Relaxed point defects in Nb2C (P-3m1)

Each is one defect in a periodic cell, named by the atoms that it adds and removes. Nearby atoms may have rearranged, and its site needn't be the most stable one. Unless it was free, the lattice is the bulk crystal's, which may come from another functional.

La in place of one Nb atom (C18LaNb35), relaxed in r2SCAN:
54
Lattice="-9.3998 0 0 4.6999 -8.1405 0 0 0 9.9658" pbc="T T T"
Nb -1.519 -6.329 1.22
Nb 1.519 -6.329 1.22
Nb -6.292 -3.577 1.22
Nb -3.107 -3.577 1.22
Nb 0 -3.618 1.245
Nb -7.811 -0.947 1.22
Nb -4.7 -0.904 1.227
Nb -1.589 -0.947 1.22
La -4.7 -6.331 1.616
Nb 0 -7.227 3.721
Nb -1.586 -4.534 3.715
Nb 1.586 -4.534 3.715
Nb -6.274 -1.813 3.721
Nb -3.126 -1.813 3.721
Nb 0 -1.786 3.715
Nb -3.064 -7.276 3.803
Nb 3.064 -7.276 3.803
Nb -4.7 -4.443 3.803
C -4.7 -8.132 5.011
C -6.259 -5.431 5.011
C -3.14 -5.431 5.011
C 0 -5.426 4.968
C -4.7 -2.706 4.996
C -1.566 -2.714 4.968
C 1.566 -2.714 4.968
C -6.26 -0.004 4.996
C -3.14 -0.004 4.996
Nb -4.7 -6.331 6.241
Nb -1.559 -6.324 6.236
Nb 1.559 -6.324 6.236
Nb -6.277 -3.616 6.236
Nb -3.123 -3.616 6.236
Nb 0 -3.618 6.185
Nb -7.836 -0.915 6.236
Nb -4.7 -0.904 6.211
Nb -1.563 -0.915 6.236
Nb -3.144 -7.23 8.734
Nb 0 -7.243 8.698
Nb 3.144 -7.23 8.734
Nb -4.7 -4.535 8.734
Nb -1.552 -4.514 8.687
Nb 1.552 -4.514 8.687
Nb -6.26 -1.805 8.698
Nb -3.14 -1.805 8.698
Nb 0 -1.826 8.687
C -3.075 -5.393 9.936
C 0 -5.42 9.935
C 3.075 -5.393 9.936
C -4.7 -2.709 9.95
C -1.561 -2.717 9.935
C 1.561 -2.717 9.935
C 0 -0.068 9.936
C -6.263 -0.002 9.95
C -3.137 -0.002 9.95

One Nb vacancy (C18Nb35), relaxed in r2SCAN:
53
Lattice="-9.3998 0 0 4.6999 -8.1405 0 0 0 9.9658" pbc="T T T"
C -1.573 -8.131 0.012
C 1.583 -8.131 0.012
C 0.005 -5.435 0.016
C -7.819 -2.705 0.016
C -4.695 -2.724 0.011
C -1.571 -2.705 0.016
Nb -1.605 -6.314 1.244
Nb 1.615 -6.314 1.244
Nb -6.252 -3.66 1.244
Nb -3.138 -3.66 1.244
Nb -7.862 -0.871 1.244
Nb -4.695 -0.902 1.225
Nb -1.527 -0.871 1.244
Nb 0.005 -3.615 1.267
Nb -3.135 -7.23 3.737
Nb 0.004 -7.219 3.725
Nb 3.143 -7.231 3.738
Nb -4.696 -4.527 3.738
Nb -1.569 -4.524 3.741
Nb 1.578 -4.524 3.741
Nb -6.275 -1.814 3.725
Nb -3.116 -1.814 3.725
Nb 0.004 -1.798 3.741
C -1.569 -8.134 4.967
C 1.578 -8.134 4.967
C -6.267 -5.422 4.995
C -3.124 -5.422 4.995
C 0.005 -5.424 4.988
C -7.829 -2.711 4.988
C -4.695 -2.719 4.967
C -1.561 -2.711 4.988
C -9.395 -0.003 4.995
Nb -4.695 -6.329 6.234
Nb -1.565 -6.331 6.232
Nb 1.574 -6.331 6.232
Nb -6.258 -3.617 6.232
Nb -3.132 -3.617 6.232
Nb 0.005 -3.615 6.23
Nb -7.828 -0.898 6.232
Nb -4.695 -0.902 6.219
Nb -1.563 -0.898 6.232
Nb 0.005 -7.232 8.732
Nb -1.541 -4.508 8.7
Nb 1.551 -4.508 8.701
Nb -6.262 -1.807 8.732
Nb -3.128 -1.807 8.732
Nb 0.005 -1.83 8.701
Nb -3.169 -7.21 8.77
Nb 3.179 -7.21 8.771
Nb -4.695 -4.567 8.771
C -3.069 -5.39 9.929
C 3.079 -5.39 9.929
C 0.005 -0.065 9.929
